Relaxed structures: Pbcn MgTe2O5(001) on Fm-3m PbS(110)

1 cell of MgTe2O5(001) on 3 of PbS(110), with [100] along [1-1-2]; the film is strained by +0.9% and −2.7% in the plane and +0.9% along its normal. The learned potential PET-MAD placed the film on the substrate, for up to three pairs of terminations. DFT then relaxed up to 6 Å on each side of the interface, with the rest of the substrate held and the rest of the film rigid, and the same atoms of each slab alone.

The interface (14 Mg, 70 O, 33 Pb, 33 S and 28 Te atoms), relaxed in r2SCAN+rVV10:
178
Lattice="4.2033 5.9444 0 -8.4066 5.9444 0 0 0 57.6" pbc="T T F"
Pb 0.002 0.223 6.931
Pb -4.202 6.167 6.931
Pb 0.002 6.167 6.931
S -0.003 2.885 7.006
S -4.206 8.829 7.006
S -0.003 8.829 7.006
Pb -2.104 3.016 8.849
Pb 2.099 3.016 8.849
S -6.305 5.978 8.781
S -2.101 5.978 8.781
S 2.102 5.978 8.781
Pb -2.104 8.96 8.849
Pb -0.002 0.081 11.151
S 0.002 2.871 11.179
Pb -4.205 6.025 11.151
Pb -0.002 6.025 11.151
S -4.201 8.815 11.179
S 0.002 8.815 11.179
Pb -2.102 2.972 13.174
Pb 2.102 2.972 13.174
S -6.305 5.944 13.174
S -2.102 5.944 13.174
S 2.102 5.944 13.174
Pb -2.102 8.917 13.174
Pb 0 0 15.276
S -4.203 2.972 15.276
S 0 2.972 15.276
Pb -4.203 5.944 15.276
Pb 0 5.944 15.276
S -4.203 8.917 15.276
Pb -2.102 2.972 17.378
Pb 2.102 2.972 17.378
S -6.305 5.944 17.378
S -2.102 5.944 17.378
S 2.102 5.944 17.378
Pb -2.102 8.917 17.378
Pb 0 0 19.479
S -4.203 2.972 19.479
S 0 2.972 19.479
Pb -4.203 5.944 19.479
Pb 0 5.944 19.479
S -4.203 8.917 19.479
Pb -2.102 2.972 21.581
Pb 2.102 2.972 21.581
S -6.305 5.944 21.581
S -2.102 5.944 21.581
S 2.102 5.944 21.581
Pb -2.102 8.917 21.581
S -4.192 3.032 23.603
S -0.03 3.047 23.575
Pb 0.001 5.875 23.65
S -4.168 9.016 23.581
Pb -4.205 11.813 23.591
Pb -4.168 5.85 23.654
Pb -6.324 8.849 25.796
Pb -2.075 8.816 25.802
Pb -2.064 2.89 25.865
S -2.175 5.894 25.886
S -6.159 5.891 25.981
S 2.044 5.909 25.965
S -4.272 8.959 27.643
S 0.095 3.019 27.714
S -4.182 3.034 27.782
Pb -0.033 5.696 27.823
Pb -4.03 11.614 27.834
Pb -4.182 5.727 27.947
Te -1.771 1.541 29.878
O -6.436 4.952 29.907
Te -2.292 9.016 29.896
O 1 6.378 30.326
O -0.403 0.447 30.549
O -0.928 8.566 31.13
O -3.724 8.797 31.213
O -1.72 2.82 31.287
Mg -6.866 6.498 31.314
O -2.521 6.217 31.41
Mg -0.544 6.455 31.542
O 1.233 2.524 31.712
O -5.144 6.524 32.361
O -0.178 4.802 32.576
Te -3.465 7.291 32.597
Te -0.222 2.957 32.748
Te 3.364 4.786 32.721
Te -3.981 3.31 32.881
O -7.582 5.599 32.986
O 0.075 7.418 33.186
O 2.436 5.919 33.884
O -1.278 9.709 33.901
O -4.827 9.35 34.094
Mg -5.881 5.765 34.24
Mg 0.412 5.762 34.325
O -2.625 3.432 34.42
O -3.817 5.982 34.587
O 0.778 3.717 34.735
O -1.214 5.637 35.5
O -6.238 7.382 35.465
Te 2.312 3.274 35.694
Te -1.374 1.413 35.777
Te -2.876 4.858 35.768
Te -2.357 8.938 35.849
O -6.431 4.826 36.069
O 1.134 6.632 36.051
O -0.829 8.491 36.841
O -0.365 0.272 36.869
O -1.626 2.792 37.219
Mg -6.768 6.45 37.271
Mg -0.46 6.452 37.271
O -3.734 8.724 37.312
O 1.274 2.542 37.706
O -2.465 6.217 37.675
O -0.117 4.829 38.471
O -5.172 6.623 38.491
Te -0.26 2.998 38.688
Te -3.997 3.274 38.85
Te 3.427 4.858 38.775
Te -3.48 7.357 38.762
O -7.488 5.585 39.046
O 0.073 7.387 39.066
O -1.325 9.674 39.835
O 2.419 5.997 39.869
O -4.725 9.428 40.221
O -2.622 3.487 40.311
Mg -5.894 5.765 40.268
Mg 0.412 5.763 40.269
O 0.777 3.726 40.704
O -3.883 5.998 40.666
O -1.182 5.588 41.491
O -6.23 7.386 41.47
Te 2.312 3.274 41.686
Te -1.374 1.413 41.768
Te -2.876 4.858 41.759
Te -2.357 8.938 41.84
O 1.134 6.632 42.042
O -6.431 4.826 42.061
O -0.829 8.491 42.832
O -0.365 0.272 42.86
O -1.626 2.792 43.21
Mg -6.768 6.45 43.262
Mg -0.46 6.452 43.262
O -3.734 8.724 43.303
O 1.274 2.542 43.698
O -2.465 6.217 43.666
O -0.117 4.829 44.463
O -5.172 6.623 44.482
Te -0.26 2.998 44.679
Te -3.997 3.274 44.841
Te 3.427 4.858 44.766
Te -3.48 7.357 44.753
O -7.488 5.585 45.037
O 0.073 7.387 45.057
O 2.492 6.056 45.874
O -1.289 9.663 45.882
O -4.755 9.428 46.212
O -2.658 3.455 46.334
Mg -5.888 5.763 46.252
Mg 0.43 5.781 46.254
O -3.872 5.977 46.632
O 0.843 3.799 46.655
O -1.257 5.643 47.438
O -6.278 7.415 47.42
Te 2.317 3.31 47.708
Te -1.329 1.364 47.818
Te -2.911 4.827 47.771
Te -2.309 8.928 47.867
O -6.417 4.833 48.033
O 1.164 6.604 48.024
O 3.775 6.133 48.932
O -0.84 8.493 48.903
Mg -6.867 6.446 49.103
Mg -0.502 6.529 49.102
O -1.663 2.842 49.288
O -3.746 8.807 49.394
O 1.122 2.523 49.627
O -2.534 6.287 49.676
O -0.024 5.054 50.33
O -5.313 6.479 50.323
Te -0.306 3.261 50.592
Te -3.73 7.348 50.651

The strained slab of Pbcn MgTe2O5(001) alone (14 Mg, 70 O and 28 Te atoms), relaxed in r2SCAN+rVV10:
112
Lattice="4.2033 5.9444 0 -8.4066 5.9444 0 0 0 34.56" pbc="T T F"
Te -1.62 1.401 6.891
Te -2.402 9.203 6.943
O -6.224 5.002 7.32
O 1.083 6.406 7.337
O -0.342 0.347 7.735
O -0.961 8.383 7.787
O -1.612 2.839 8.163
O -3.73 8.763 8.258
Mg -0.555 6.437 8.441
Mg -6.79 6.53 8.436
O 1.276 2.552 8.67
O -2.525 6.114 8.66
O -0.113 4.822 9.524
O -5.128 6.622 9.533
Te -0.197 2.981 9.68
Te -3.42 7.308 9.735
Te -3.977 3.311 9.834
Te 3.403 4.828 9.775
O -7.573 5.661 10.109
O 0.011 7.429 10.129
O 2.43 5.975 10.89
O -1.243 9.757 10.868
O -4.775 9.402 11.184
O -2.647 3.517 11.299
Mg -5.872 5.794 11.292
Mg 0.412 5.77 11.296
O 0.81 3.728 11.703
O -3.817 6.072 11.708
O -1.204 5.627 12.504
O -6.244 7.393 12.495
Te 2.316 3.282 12.705
Te -1.369 1.421 12.787
Te -2.871 4.866 12.779
Te -2.353 8.946 12.86
O -6.427 4.834 13.08
O 1.139 6.64 13.061
O -0.36 0.28 13.88
O -0.824 8.499 13.852
O -1.622 2.8 14.229
Mg -6.763 6.458 14.282
Mg -0.455 6.459 14.282
O -3.73 8.732 14.322
O 1.279 2.55 14.717
O -2.46 6.224 14.686
O -0.113 4.837 15.482
O -5.167 6.631 15.501
Te -0.256 3.006 15.698
Te 3.432 4.865 15.785
Te -3.475 7.365 15.772
Te -3.992 3.282 15.86
O -7.484 5.593 16.057
O 0.078 7.395 16.076
O -1.321 9.682 16.846
O 2.423 6.005 16.879
O -4.72 9.436 17.232
O -2.617 3.495 17.322
Mg -5.889 5.773 17.279
Mg 0.416 5.771 17.279
O 0.781 3.734 17.715
O -3.879 6.006 17.677
O -1.178 5.596 18.502
O -6.226 7.394 18.481
Te 2.316 3.282 18.696
Te -1.369 1.421 18.778
Te -2.871 4.866 18.77
Te -2.353 8.946 18.851
O -6.427 4.834 19.071
O 1.139 6.64 19.052
O -0.824 8.499 19.843
O -0.36 0.28 19.871
O -1.622 2.8 20.221
Mg -6.763 6.458 20.273
Mg -0.455 6.459 20.273
O -3.73 8.732 20.313
O 1.279 2.55 20.708
O -2.46 6.224 20.677
O -0.113 4.837 21.473
O -5.167 6.631 21.492
Te -0.256 3.006 21.689
Te 3.432 4.865 21.776
Te -3.475 7.365 21.763
Te -3.992 3.282 21.851
O -7.484 5.593 22.048
O 0.078 7.395 22.068
O 2.496 6.064 22.885
O -1.285 9.671 22.893
O -4.751 9.436 23.222
O -2.653 3.462 23.345
Mg -5.884 5.771 23.262
Mg 0.434 5.789 23.265
O -3.868 5.985 23.643
O 0.848 3.806 23.666
O -1.253 5.651 24.449
O -6.273 7.423 24.431
Te 2.322 3.318 24.718
Te -1.324 1.372 24.828
Te -2.907 4.835 24.782
Te -2.304 8.936 24.878
O -6.412 4.841 25.044
O 1.168 6.611 25.035
O 3.779 6.141 25.942
O -0.836 8.501 25.914
Mg -6.862 6.454 26.114
Mg -0.498 6.537 26.113
O -1.659 2.85 26.299
O -3.741 8.815 26.405
O 1.126 2.531 26.638
O -2.53 6.295 26.687
O -0.019 5.062 27.34
O -5.308 6.487 27.334
Te -0.302 3.269 27.602
Te -3.725 7.356 27.661
